Relaxed surfaces of ZrAlAu (Pnma)

Miller indices refer to the conventional cell with roughly a = 6.7 Å, b = 4.2 Å, c = 7.8 Å. A slab's termination, or an adsorbate's site, needn't be the most stable one. Unless it was free, the lattice is the bulk crystal's, which may come from another functional.

A (112) slab (16 Al, 16 Au and 16 Zr atoms, net moment 7.2 μB), relaxed in r2SCAN:
48
Lattice="8.0004 0 0 -3.3549 10.5346 0 0 0 24.3656" pbc="T T F"
Al 6.962 2.288 7.672
Au 5.088 7.95 7.765
Au 5.389 0.288 7.859
Al 4.048 5.535 7.915
Zr -0.612 9.805 7.989
Zr 1.195 4.45 8.097
Al -0.575 6.83 8.278
Au 1.307 1.631 8.56
Zr 2.169 7.854 8.57
Zr 4.024 2.657 8.66
Au 6.327 4.526 8.814
Al 4.353 10.156 8.832
Au 2.852 5.43 10.249
Al 1.376 10.426 10.24
Au -0.093 8.345 10.449
Zr 5.125 7.282 10.454
Zr 6.895 2.04 10.664
Al 1.831 3.135 10.658
Zr 1.745 0.16 11.14
Al 5.076 4.361 11.094
Zr -0.027 5.433 11.076
Au 3.637 9.621 11.271
Au 4.058 2.031 11.52
Al 2.203 7.542 11.567
Au 0.587 2.976 12.845
Al -0.913 8.001 12.799
Au 5.654 5.921 13.094
Zr 2.901 4.847 13.225
Al 7.57 0.646 13.272
Zr 1.317 10.109 13.29
Al 2.815 1.872 13.708
Zr 5.751 2.967 13.702
Au 1.384 7.197 13.916
Zr 4.167 8.26 13.912
Al -0.085 5.116 14.125
Au -1.562 10.112 14.116
Al 4.938 5.386 15.533
Au 6.319 0.482 15.552
Zr 0.622 2.35 15.705
Au 3.339 3.377 15.806
Zr -0.878 7.688 15.795
Al 1.866 8.713 16.088
Zr 3.451 0.558 16.268
Zr 1.903 5.737 16.377
Au -0.744 4.72 16.507
Al -2.757 10.007 16.451
Au 4.204 7.592 16.6
Al 5.684 2.72 16.693

A (101) slab (12 Al, 12 Au and 12 Zr atoms, net moment 4.3 μB), relaxed in r2SCAN:
36
Lattice="4.3108 0 0 0 10.1809 0 0 0 28.1564" pbc="T T F"
Al 3.233 5.447 7.644
Au 1.078 0.363 7.718
Zr 3.233 2.298 7.718
Zr 1.078 7.436 7.742
Au 1.078 4.339 8.297
Al 3.233 9.4 8.361
Al 1.078 2.116 9.676
Au 3.233 7.198 9.727
Au 3.233 0.997 10.488
Zr 3.233 4.008 10.481
Al 1.078 6.095 10.458
Zr 1.078 9.153 10.553
Au 1.078 4.656 12.546
Zr 1.078 1.722 12.609
Zr 3.233 6.776 12.576
Al 3.233 9.823 12.69
Al 3.233 3.769 13.541
Au 1.078 8.72 13.471
Al 1.078 6.412 14.616
Au 3.233 1.461 14.686
Al 1.078 0.358 15.467
Zr 3.233 8.459 15.547
Zr 1.078 3.404 15.58
Au 3.233 5.525 15.61
Zr 3.233 1.028 17.603
Al 3.233 4.086 17.699
Zr 1.078 6.172 17.676
Au 1.078 9.184 17.669
Au 1.078 2.983 18.43
Al 3.233 8.065 18.481
Al 1.078 0.781 19.795
Au 3.233 5.842 19.859
Zr 3.233 2.745 20.414
Zr 1.078 7.883 20.438
Au 3.233 9.818 20.438
Al 1.078 4.734 20.512

A (013) slab (20 Al, 20 Au and 20 Zr atoms, net moment 11.6 μB), relaxed in r2SCAN:
60
Lattice="6.7397 0 0 0 15.0158 0 0 0 24.3736" pbc="T T F"
Al 2.081 3.093 7.632
Al 1.289 10.601 7.632
Al 4.65 0.517 7.694
Zr 6.724 5.345 7.672
Al 5.459 8.025 7.694
Zr 3.386 12.853 7.672
Au 2.035 0.493 7.821
Au 1.335 8.001 7.821
Au 4.747 3.126 7.925
Au 5.362 10.633 7.925
Zr 3.391 5.769 8.16
Zr 6.719 13.277 8.16
Zr 0.038 1.568 9.589
Zr 3.332 9.075 9.589
Au 1.446 4.221 9.94
Au 1.924 11.729 9.94
Al 1.252 6.778 10.034
Al 2.118 14.286 10.034
Al 5.536 4.334 10.074
Au 5.359 6.874 10.076
Al 4.573 11.842 10.074
Au 4.751 14.382 10.076
Zr 3.428 2.015 10.307
Zr 6.681 9.523 10.307
Zr 3.331 5.416 11.762
Zr 0.038 12.924 11.762
Au 1.47 0.592 12.112
Au 1.9 8.1 12.112
Al 5.533 0.617 12.185
Al 1.206 3.096 12.189
Al 4.576 8.125 12.185
Al 2.163 10.604 12.189
Au 5.27 3.121 12.262
Au 4.84 10.629 12.262
Zr 6.701 5.805 12.611
Zr 3.408 13.313 12.611
Zr 3.311 1.698 14.066
Zr 0.058 9.206 14.066
Au 1.989 4.347 14.298
Al 4.622 4.443 14.34
Al 2.166 6.887 14.3
Au 1.381 11.855 14.298
Al 5.488 11.951 14.34
Al 1.203 14.395 14.3
Au 4.815 6.999 14.434
Au 5.294 14.507 14.434
Zr 6.702 2.145 14.785
Zr 3.408 9.653 14.785
Zr 0.021 5.452 16.214
Zr 3.349 12.96 16.214
Au 1.992 0.587 16.449
Au 1.377 8.095 16.449
Au 4.705 3.22 16.552
Au 5.405 10.728 16.552
Al 4.659 0.62 16.741
Al 2.089 3.195 16.679
Zr 3.354 5.876 16.702
Al 5.451 8.128 16.741
Al 1.28 10.703 16.679
Zr 0.016 13.384 16.702

A (010) slab (12 Al, 12 Au and 12 Zr atoms, net moment 7.7 μB), relaxed in r2SCAN:
36
Lattice="6.7397 0 0 0 7.6306 0 0 0 25.7771" pbc="T T F"
Al 1.273 0.584 7.339
Al 4.643 3.231 7.339
Au 5.387 0.699 7.519
Au 2.017 3.116 7.519
Zr 0.081 5.428 7.645
Zr 3.451 6.017 7.645
Zr 3.332 1.523 9.628
Zr 6.702 2.292 9.628
Al 2.07 4.471 9.674
Au 4.756 4.457 9.682
Au 1.386 6.989 9.682
Al 5.44 6.975 9.674
Al 1.271 0.661 11.832
Au 5.326 0.699 11.806
Au 1.957 3.116 11.806
Al 4.641 3.154 11.832
Zr 0.037 5.341 11.796
Zr 3.407 6.105 11.796
Al 2.098 4.476 13.945
Al 5.468 6.97 13.945
Zr 3.333 1.525 13.982
Zr 6.703 2.29 13.982
Au 4.783 4.514 13.971
Au 1.413 6.931 13.971
Au 5.354 0.641 16.095
Al 1.299 0.655 16.103
Au 1.984 3.174 16.095
Al 4.669 3.16 16.103
Zr 0.038 5.338 16.149
Zr 3.407 6.107 16.149
Zr 3.289 1.613 18.132
Zr 6.659 2.202 18.132
Au 4.722 4.514 18.258
Au 1.353 6.932 18.258
Al 2.097 4.399 18.438
Al 5.467 7.047 18.438

A (103) slab (20 Al, 20 Au and 20 Zr atoms, net moment 6.2 μB), relaxed in r2SCAN:
60
Lattice="4.3108 0 0 0 21.6111 0 0 0 26.9888" pbc="T T F"
Au 3.233 21.227 7.706
Al 3.233 14.846 8.049
Zr 1.078 19.112 8.466
Al 1.078 6.113 8.584
Zr 3.233 8.124 8.703
Au 3.233 17.331 8.661
Al 3.233 2.938 8.843
Au 1.078 13.677 8.834
Zr 3.233 11.72 9.038
Zr 1.078 0.885 9.088
Al 1.078 16.224 9.645
Au 3.233 5.433 9.772
Au 1.078 9.781 9.794
Al 3.233 20.663 10.164
Zr 1.078 3.735 10.766
Al 1.078 12.209 10.968
Zr 3.233 14.42 10.984
Au 3.233 1.579 11.065
Zr 1.078 7.196 11.313
Al 3.233 9.373 11.253
Au 1.078 20.021 11.265
Zr 3.233 17.865 11.354
Al 1.078 0.913 12.197
Au 3.233 11.79 12.251
Au 1.078 16.049 12.294
Al 3.233 5.371 12.402
Zr 1.078 10.021 13.274
Al 1.078 18.509 13.33
Zr 3.233 20.739 13.321
Au 3.233 7.893 13.393
Au 1.078 4.718 13.596
Zr 3.233 2.59 13.714
Zr 1.078 13.484 13.667
Al 3.233 15.713 13.659
Al 1.078 7.24 14.587
Au 1.078 0.821 14.738
Au 3.233 18.173 14.695
Al 3.233 11.698 14.792
Zr 1.078 16.358 15.635
Al 1.078 3.238 15.735
Zr 3.233 5.415 15.675
Au 3.233 14.201 15.724
Au 1.078 11.033 15.923
Al 3.233 0.402 16.021
Zr 1.078 19.803 16.005
Zr 3.233 8.876 16.222
Al 1.078 13.559 16.825
Au 3.233 2.83 17.195
Au 1.078 7.178 17.217
Al 3.233 17.998 17.344
Zr 3.233 11.726 17.901
Zr 1.078 0.891 17.951
Al 1.078 9.673 18.146
Au 3.233 20.545 18.155
Zr 1.078 4.487 18.286
Au 1.078 16.892 18.328
Al 3.233 6.498 18.405
Zr 3.233 15.11 18.523
Al 1.078 19.376 18.94
Au 1.078 12.996 19.283

A (213) slab (24 Al, 24 Au and 24 Zr atoms, net moment 12.5 μB), relaxed in r2SCAN:
72
Lattice="10.9433 0 0 -0.7546 11.0302 0 0 0 25.8055" pbc="T T F"
Au 10.429 1.04 7.58
Al 1.405 2.684 7.728
Al 10.299 6.48 7.788
Au 0.934 8.525 7.815
Zr 9.496 3.684 8.219
Zr 8.892 9.277 8.239
Zr 3.838 4.148 8.821
Al 2.745 6.915 8.816
Zr 3.457 9.819 8.769
Al 0.491 10.766 8.896
Au 1.066 4.946 8.963
Au 3.155 1.394 9.08
Al 6.74 4.527 9.304
Au 6.305 10.031 9.312
Au 8.344 6.511 9.379
Al 8.787 0.865 9.458
Zr 5.466 7.251 9.822
Zr 5.891 1.706 9.957
Zr 0.118 7.924 10.389
Zr 0.411 2.317 10.537
Au 8.428 3.039 10.8
Al 10.123 5.037 10.78
Al 8.006 8.628 10.879
Au 9.791 10.495 10.918
Au 2.994 8.211 11.157
Al 3.456 2.669 11.342
Au 5.088 4.626 11.349
Al 4.834 9.98 11.384
Zr 2.155 5.386 11.584
Zr 1.816 10.837 11.616
Zr 7.57 5.868 12.23
Zr 8.058 0.399 12.387
Au 5.104 1.087 12.701
Al 6.71 3.067 12.705
Al 4.631 6.768 12.678
Au 10.501 6.352 12.922
Au 6.48 8.512 12.883
Al 0.082 0.767 13.101
Au 1.689 2.748 13.105
Al 1.407 8.096 13.127
Zr 9.678 3.436 13.418
Zr 9.412 8.996 13.576
Zr 4.221 4.027 14.19
Zr 3.883 9.478 14.222
Al 1.204 4.884 14.422
Al 3.336 1.165 14.464
Au 0.95 10.238 14.457
Au 3.044 6.654 14.649
Au 7.191 4.369 14.887
Al 8.975 6.237 14.927
Au 9.308 0.796 15.006
Al 6.859 9.827 15.025
Zr 6.382 1.517 15.269
Zr 5.92 6.94 15.416
Zr 0.902 2.128 15.848
Zr 0.572 7.613 15.984
Al 8.949 2.97 16.347
Au 8.638 8.353 16.426
Au -0.267 4.834 16.493
Al -0.702 10.338 16.502
Au 3.637 2.44 16.726
Au 4.972 9.918 16.843
Al 5.547 4.099 16.909
Zr 2.581 5.045 17.036
Al 3.293 7.949 16.99
Zr 2.199 10.716 16.984
Zr 8.24 0.15 17.586
Zr 8.089 5.588 17.566
Au 5.104 6.339 17.99
Al 6.682 8.384 18.017
Al 5.387 1.15 18.078
Au 7.307 2.794 18.225
